Relaxed structures from a DFT study of these cases:
- bis(cyclopentadienyl)dimethylhafnium adsorbed on a full inhibitor layer of acetic acid (bound by AcOH → C2H3O2* + ½ H2; 7.4 per nm²) on bare W(110)
- the reaction [C2H3O2]* + HfCp2Me2 → Me* + [C2H3O2]Hf(C5H5)2Me* (HfCp2Me2 = bis(cyclopentadienyl)dimethylhafnium) at a full inhibitor layer of acetic acid (bound by AcOH → C2H3O2* + ½ H2; 7.4 per nm²) on bare W(110)
- the reaction HfCp2Me2 → Hf(C5H5)2Me* + Me* (HfCp2Me2 = bis(cyclopentadienyl)dimethylhafnium) at a full inhibitor layer of acetic acid (bound by AcOH → C2H3O2* + ½ H2; 7.4 per nm²) on bare W(110)
- bis(cyclopentadienyl)dimethylhafnium adsorbed on a full inhibitor layer of acetic acid (bound by AcOH → C2H3O2* + ½ H2; 7.4 per nm²), less one molecule per cell, on bare W(110)
- the reaction [C2H3O2]* + HfCp2Me2 → Me* + [C2H3O2]Hf(C5H5)2Me* (HfCp2Me2 = bis(cyclopentadienyl)dimethylhafnium) at a full inhibitor layer of acetic acid (bound by AcOH → C2H3O2* + ½ H2; 7.4 per nm²), less one molecule per cell, on bare W(110)
- the reaction HfCp2Me2 → Hf(C5H5)2Me* + Me* (HfCp2Me2 = bis(cyclopentadienyl)dimethylhafnium) at a full inhibitor layer of acetic acid (bound by AcOH → C2H3O2* + ½ H2; 7.4 per nm²), less one molecule per cell, on bare W(110)

They can include metastable forms and reference structures, such as a clean host or a free molecule. Learned potentials proposed many of the starting structures, and made any amorphous part.

A slab (C34H49HfO22W84), relaxed in r2SCAN+rVV10 with the first 42 atoms held:
190
Lattice="12.9382 0 0 -5.9863 11.47 0 0 0 30" pbc="T T F"
W 3.862 0.273 6
W 11.586 0.819 6
W 6.373 1.365 6
W 1.159 1.912 6
W 8.883 2.458 6
W 3.669 3.004 6
W -1.545 3.55 6
W 6.179 4.096 6
W 0.965 4.643 6
W 8.69 5.189 6
W 3.476 5.735 6
W -1.738 6.281 6
W 5.986 6.827 6
W 0.772 7.374 6
W 8.497 7.92 6
W 3.283 8.466 6
W -1.931 9.012 6
W 5.793 9.558 6
W 0.579 10.104 6
W -4.635 10.651 6
W 3.09 11.197 6
W 0 0 8.235
W 7.724 0.546 8.235
W 2.51 1.092 8.235
W 10.235 1.639 8.235
W 5.021 2.185 8.235
W -0.193 2.731 8.235
W 7.531 3.277 8.235
W 2.317 3.823 8.235
W 10.042 4.37 8.235
W 4.828 4.916 8.235
W -0.386 5.462 8.235
W 7.338 6.008 8.235
W 2.124 6.554 8.235
W -3.09 7.101 8.235
W 4.635 7.647 8.235
W -0.579 8.193 8.235
W 7.145 8.739 8.235
W 1.931 9.285 8.235
W -3.283 9.832 8.235
W 4.441 10.378 8.235
W -0.772 10.924 8.235
W -1.553 3.553 10.45
W -1.927 9.011 10.449
W 3.857 0.275 10.465
W 11.586 0.814 10.457
W 6.369 1.365 10.481
W 1.159 1.918 10.46
W 8.881 2.455 10.457
W 3.673 3.013 10.469
W 6.171 4.093 10.479
W 0.975 4.64 10.463
W 8.68 5.192 10.457
W 3.484 5.731 10.472
W -1.728 6.286 10.454
W 5.978 6.824 10.473
W 0.777 7.37 10.478
W 8.5 7.92 10.453
W 3.282 8.463 10.467
W 5.796 9.563 10.472
W 0.577 10.106 10.462
W -4.629 10.651 10.459
W 3.088 11.195 10.454
W -0.214 2.734 12.633
W 10.037 4.368 12.636
W 12.919 0.023 12.657
W 7.727 0.524 12.678
W 2.528 1.081 12.664
W 10.194 1.661 12.662
W 5.023 2.179 12.694
W 7.514 3.269 12.669
W 2.296 3.831 12.69
W -0.396 5.472 12.651
W 7.363 5.984 12.658
W 2.142 6.544 12.684
W -3.093 7.12 12.651
W 4.666 7.657 12.674
W -0.58 8.185 12.685
W 7.153 8.762 12.652
W 1.968 9.258 12.661
W -3.29 9.827 12.672
W 4.437 10.405 12.674
W -0.756 10.889 12.66
W 4.811 4.928 12.785
O 12.696 0.014 14.732
O 2.475 0.819 14.739
O 10.15 1.95 14.74
O -0.111 2.838 14.706
O 7.336 3.125 14.734
O 1.96 3.64 14.735
O 9.982 4.169 14.707
O -0.427 5.669 14.716
O 7.653 6.068 14.705
O -3.262 6.983 14.706
O 6.968 8.691 14.719
O 2.046 9.022 14.732
O -3.314 10.064 14.73
O 4.633 10.676 14.748
O -0.539 10.895 14.728
O 7.513 0.266 14.757
O 5.288 2.251 14.775
O 4.83 5.001 14.755
O 2.248 6.806 14.776
O -0.621 7.889 14.765
O 4.905 7.862 14.764
C 10.01 3.064 15.323
C 0.921 3.226 15.324
C 8.659 6.527 15.313
C -0.587 6.761 15.338
C 2.257 7.937 15.349
C 5.929 8.322 15.349
C -3.458 11.168 15.328
C 0.534 11.196 15.331
C 5.625 11.21 15.327
C 6.335 2.665 15.361
C 4.858 5.081 16.055
H 3.599 3.409 16.412
H 2.811 4.961 16.522
O 5.748 5.633 16.688
C 11.505 0.121 16.769
H 11.629 1.2 16.825
C 9.86 3.112 16.81
C 0.884 3.185 16.822
C 3.723 4.426 16.777
C 8.676 6.58 16.805
C -0.721 6.673 16.824
C 2.536 8.011 16.818
C 5.926 8.487 16.834
C 0.607 10.852 16.784
C -3.58 11.158 16.814
C 6.431 2.596 16.852
H 0.377 9.791 16.883
H 2.979 8.978 17.043
H 1.538 0.277 17.108
H 7.259 1.94 17.12
H 9.051 3.797 17.058
H -1.392 5.85 17.068
H 3.205 7.207 17.116
H 8.854 7.616 17.103
H 6.848 8.971 17.149
H 5.071 9.087 17.134
H 9.648 2.127 17.217
H -0.018 2.684 17.158
H 1.762 2.669 17.208
H 6.644 3.588 17.248
H 0.899 4.199 17.224
H 9.514 5.993 17.178
H 7.739 6.212 17.21
H -1.093 7.601 17.248
H -3.672 10.137 17.18
H 1.597 11.058 17.185
H 4.546 11.318 17.173
H 3.29 0.155 17.254
H 5.511 2.223 17.292
H 10.778 3.5 17.26
H 0.248 6.432 17.265
H 5.831 7.51 17.302
H -0.144 11.41 17.347
H 1.612 7.931 17.393
H 6.312 11.134 17.358
H 3.906 4.449 17.85
H -1.609 9.717 18.217
H 4.053 1.218 18.853
C -1.585 9.378 19.24
H -5.113 10.214 19.262
H 1.495 1.355 19.366
H -3.51 8.281 19.447
H 5.464 1.023 19.886
C 4.372 1.1 19.894
C -2.588 8.628 19.89
H 0.357 10.178 19.977
C 1.378 0.695 20.211
C -0.545 9.618 20.17
C -4.921 10.788 20.156
H 4.113 2.04 20.396
Hf -2.579 10.88 21.012
C -2.182 8.424 21.23
C -0.911 9.025 21.397
C -4.953 10.294 21.486
C 1.547 1.049 21.567
H 7.765 9.279 21.78
H 1.831 2.024 21.934
H -2.736 7.891 21.988
H -0.337 9.045 22.308
C -4.659 11.368 22.355
H 5.391 0.023 22.895
C -1.686 11.426 22.991
H 3.939 0.933 23.329
H -4.585 11.315 23.43
H -1.888 10.714 23.799

A slab (C32H46HfO20W84), relaxed in r2SCAN+rVV10 with the first 42 atoms held:
183
Lattice="12.9382 0 0 -5.9863 11.47 0 0 0 30" pbc="T T F"
W 3.862 0.273 6
W 11.586 0.819 6
W 6.373 1.365 6
W 1.159 1.912 6
W 8.883 2.458 6
W 3.669 3.004 6
W -1.545 3.55 6
W 6.179 4.096 6
W 0.965 4.643 6
W 8.69 5.189 6
W 3.476 5.735 6
W -1.738 6.281 6
W 5.986 6.827 6
W 0.772 7.374 6
W 8.497 7.92 6
W 3.283 8.466 6
W -1.931 9.012 6
W 5.793 9.558 6
W 0.579 10.104 6
W -4.635 10.651 6
W 3.09 11.197 6
W 0 0 8.235
W 7.724 0.546 8.235
W 2.51 1.092 8.235
W 10.235 1.639 8.235
W 5.021 2.185 8.235
W -0.193 2.731 8.235
W 7.531 3.277 8.235
W 2.317 3.823 8.235
W 10.042 4.37 8.235
W 4.828 4.916 8.235
W -0.386 5.462 8.235
W 7.338 6.008 8.235
W 2.124 6.554 8.235
W -3.09 7.101 8.235
W 4.635 7.647 8.235
W -0.579 8.193 8.235
W 7.145 8.739 8.235
W 1.931 9.285 8.235
W -3.283 9.832 8.235
W 4.441 10.378 8.235
W -0.772 10.924 8.235
W 3.858 0.272 10.469
W 11.591 0.817 10.47
W 6.375 1.365 10.485
W 1.156 1.918 10.471
W 8.886 2.457 10.467
W 3.67 3.005 10.459
W -1.553 3.548 10.467
W 6.18 4.089 10.467
W 0.968 4.639 10.466
W 8.683 5.19 10.463
W 3.478 5.735 10.468
W -1.736 6.283 10.464
W 5.973 6.812 10.451
W 0.772 7.37 10.48
W 8.494 7.923 10.458
W 3.278 8.464 10.464
W -1.928 9.014 10.455
W 5.798 9.561 10.464
W 0.578 10.109 10.465
W -4.619 10.67 10.454
W 3.093 11.194 10.459
W 7.155 8.749 12.538
W 7.736 0.535 12.686
W 2.528 1.078 12.677
W 10.219 1.647 12.677
W 5.013 2.2 12.686
W -0.18 2.726 12.674
W 7.51 3.293 12.675
W 2.317 3.838 12.683
W 10.034 4.358 12.672
W 4.811 4.936 12.682
W -0.414 5.468 12.664
W 7.344 6.013 12.659
W 2.116 6.552 12.676
W -3.109 7.114 12.657
W 4.678 7.652 12.666
W -0.59 8.192 12.683
W 1.957 9.268 12.664
W -3.292 9.83 12.687
W 4.45 10.366 12.684
W -0.755 10.901 12.664
W 6.944 11.469 12.68
O 7.299 3.221 14.748
O 2.108 3.698 14.747
O -0.467 5.678 14.737
O -3.295 7.004 14.738
O 1.97 9.039 14.731
O -0.551 10.966 14.729
O 7.501 0.338 14.773
O 2.519 0.824 14.756
O 10.245 1.898 14.753
O 5.234 2.379 14.769
O 0.043 2.847 14.753
O 9.997 4.116 14.756
O 4.88 5.222 14.752
O 7.533 6.294 14.76
O 2.14 6.817 14.771
O 4.792 7.453 14.769
O -0.66 7.901 14.767
O -3.287 10.068 14.766
O 4.627 10.505 14.756
O 6.724 11.269 14.78
C 1.091 3.245 15.342
C 8.576 6.711 15.345
C -0.641 6.775 15.344
C 2.103 7.945 15.35
C 0.501 11.311 15.345
C 6.254 2.845 15.355
C 10.113 3.006 15.352
C 4.876 6.333 15.357
C 5.655 10.912 15.363
C -3.349 11.185 15.357
C 6.259 2.954 16.847
C 10.131 2.998 16.848
C 1.124 3.172 16.834
C 4.997 6.302 16.849
C -0.835 6.699 16.827
C 8.519 6.925 16.828
C 2.232 8.022 16.837
C 0.504 11.102 16.826
C 5.626 10.935 16.861
C -3.3 11.195 16.852
H -1.627 5.976 17.03
H 0.128 10.099 17.028
H 6.502 3.977 17.129
H 5.988 5.928 17.105
H 7.655 7.549 17.064
H 3.051 8.703 17.076
H 12.128 0.352 17.23
H 3.106 0.666 17.206
H 9.748 2.052 17.227
H 0.741 2.203 17.159
H 11.167 3.108 17.18
H 2.14 3.318 17.193
H 9.553 3.832 17.244
H 0.479 3.951 17.249
H -3.514 7.41 17.178
H -1.1 7.672 17.238
H 6.148 10.053 17.247
H -2.715 10.352 17.215
H 4.598 10.919 17.217
H -4.32 11.101 17.238
H 1.502 11.226 17.24
H 5.8 0.331 17.301
H 7.039 2.311 17.258
H 5.292 2.677 17.261
H 4.262 5.611 17.266
H 8.386 5.971 17.344
H 0.081 6.341 17.302
H 2.413 7.047 17.278
H 4.868 7.291 17.278
H 1.325 8.445 17.266
H 1.934 5.319 18.712
H 3.682 3.372 18.918
H -0.721 4.866 19.06
H 1.891 1.397 19.26
H -0.544 2.206 19.387
C 2.027 5.583 19.771
C 3.417 2.905 19.854
H 3.068 5.889 19.928
H 1.391 6.459 19.938
C 2.461 1.881 20.037
C -0.734 4.338 20
C -0.624 2.94 20.174
C 3.935 3.252 21.119
Hf 1.478 3.89 21.137
H 4.655 4.032 21.315
C -0.829 4.931 21.278
C 2.4 1.588 21.425
H -0.881 5.989 21.481
C -0.662 2.67 21.567
H 1.777 0.838 21.887
H -0.62 1.695 22.026
C 3.314 2.435 22.089
C -0.794 3.902 22.245
C 1.928 4.958 23.055
H 2.978 5.266 23.084
H 1.311 5.859 23.14
H 3.488 2.472 23.153
H -0.833 4.038 23.314
H 1.748 4.367 23.96

A slab (C32H46HfO20W84), relaxed in r2SCAN+rVV10 with the first 42 atoms held:
183
Lattice="12.9382 0 0 -5.9863 11.47 0 0 0 30" pbc="T T F"
W 3.862 0.273 6
W 11.586 0.819 6
W 6.373 1.365 6
W 1.159 1.912 6
W 8.883 2.458 6
W 3.669 3.004 6
W -1.545 3.55 6
W 6.179 4.096 6
W 0.965 4.643 6
W 8.69 5.189 6
W 3.476 5.735 6
W -1.738 6.281 6
W 5.986 6.827 6
W 0.772 7.374 6
W 8.497 7.92 6
W 3.283 8.466 6
W -1.931 9.012 6
W 5.793 9.558 6
W 0.579 10.104 6
W -4.635 10.651 6
W 3.09 11.197 6
W 0 0 8.235
W 7.724 0.546 8.235
W 2.51 1.092 8.235
W 10.235 1.639 8.235
W 5.021 2.185 8.235
W -0.193 2.731 8.235
W 7.531 3.277 8.235
W 2.317 3.823 8.235
W 10.042 4.37 8.235
W 4.828 4.916 8.235
W -0.386 5.462 8.235
W 7.338 6.008 8.235
W 2.124 6.554 8.235
W -3.09 7.101 8.235
W 4.635 7.647 8.235
W -0.579 8.193 8.235
W 7.145 8.739 8.235
W 1.931 9.285 8.235
W -3.283 9.832 8.235
W 4.441 10.378 8.235
W -0.772 10.924 8.235
W 3.859 0.273 10.469
W 11.591 0.816 10.47
W 6.375 1.365 10.484
W 1.156 1.919 10.47
W 8.887 2.456 10.467
W 3.67 3.006 10.458
W -1.553 3.549 10.466
W 6.179 4.088 10.467
W 0.967 4.64 10.466
W 8.684 5.19 10.463
W 3.477 5.735 10.468
W -1.736 6.284 10.464
W 5.974 6.812 10.451
W 0.771 7.37 10.48
W 8.495 7.922 10.458
W 3.279 8.464 10.463
W -1.928 9.014 10.455
W 5.799 9.561 10.463
W 0.577 10.109 10.465
W -4.62 10.67 10.454
W 3.093 11.193 10.458
W 7.154 8.749 12.536
W 7.736 0.535 12.686
W 2.529 1.079 12.676
W 10.218 1.646 12.677
W 5.013 2.199 12.686
W -0.181 2.724 12.672
W 7.511 3.293 12.673
W 2.316 3.839 12.684
W 10.036 4.36 12.671
W 4.811 4.935 12.681
W -0.413 5.467 12.666
W 7.345 6.012 12.658
W 2.116 6.552 12.675
W -3.109 7.114 12.659
W 4.677 7.653 12.664
W -0.591 8.19 12.683
W 1.957 9.269 12.663
W -3.293 9.829 12.685
W 4.45 10.367 12.683
W -0.755 10.901 12.664
W 6.945 11.469 12.679
O 7.301 3.219 14.745
O 2.106 3.695 14.748
O -0.463 5.676 14.738
O -3.295 6.999 14.741
O 1.971 9.041 14.728
O -0.55 10.964 14.729
O 7.501 0.337 14.772
O 2.519 0.822 14.754
O 10.245 1.898 14.753
O 5.235 2.379 14.768
O 0.042 2.841 14.752
O 9.997 4.116 14.756
O 4.882 5.226 14.753
O 7.535 6.283 14.758
O 2.143 6.819 14.771
O 4.795 7.457 14.766
O -0.659 7.898 14.768
O -3.287 10.067 14.765
O 4.627 10.505 14.756
O 6.725 11.266 14.778
C 1.091 3.237 15.342
C 8.578 6.695 15.346
C -0.638 6.772 15.346
C 2.105 7.948 15.348
C 0.503 11.308 15.344
C 6.256 2.843 15.354
C 10.113 3.006 15.352
C 4.88 6.338 15.355
C 5.656 10.91 15.362
C -3.35 11.183 15.355
C 6.263 2.954 16.845
C 10.129 2.996 16.848
C 1.122 3.159 16.834
C 5 6.311 16.847
C -0.83 6.696 16.829
C 8.522 6.886 16.832
C 2.237 8.027 16.835
C 0.508 11.095 16.826
C 5.63 10.94 16.86
C -3.306 11.201 16.851
H -1.607 5.958 17.036
H 0.112 10.101 17.028
H 6.499 3.98 17.123
H 5.982 5.92 17.107
H 7.679 7.536 17.075
H 3.054 8.712 17.071
H 12.039 0.411 17.215
H 3.226 0.611 17.193
H 9.718 2.06 17.224
H 0.708 2.202 17.156
H 11.168 3.073 17.183
H 2.142 3.27 17.194
H 9.574 3.844 17.245
H -3.496 7.332 17.195
H -1.112 7.665 17.237
H -2.841 10.292 17.228
H 4.611 10.828 17.223
H 1.512 11.198 17.233
H -4.33 11.261 17.232
H 5.825 0.34 17.306
H 7.051 2.32 17.256
H 5.301 2.668 17.263
H 0.504 3.958 17.251
H 4.25 5.639 17.267
H 8.352 5.928 17.329
H 0.093 6.356 17.305
H 2.423 7.054 17.277
H 4.889 7.306 17.269
H 1.33 8.447 17.266
H 6.245 10.124 17.252
H 1.866 5.353 18.681
H 3.733 3.535 18.827
H -0.743 4.76 19.113
H 2.122 1.431 19.27
H -0.353 2.117 19.386
C 1.964 5.638 19.734
C 3.54 3.07 19.78
H 2.983 6.021 19.862
H 1.268 6.466 19.906
C 2.678 1.975 20.018
C -0.691 4.217 20.043
C -0.468 2.829 20.189
C 4.075 3.482 21.019
Hf 1.577 3.918 21.12
H 4.735 4.323 21.174
C -0.797 4.779 21.334
C 2.692 1.707 21.412
C -0.45 2.534 21.577
H -0.925 5.827 21.558
H 2.151 0.919 21.912
H -0.32 1.558 22.016
C 3.56 2.638 22.025
C -0.659 3.741 22.28
C 1.987 5.017 23.03
H 3.008 5.411 23.031
H 3.77 2.71 23.081
H 1.301 5.864 23.138
H -0.678 3.856 23.353
H 1.883 4.409 23.936
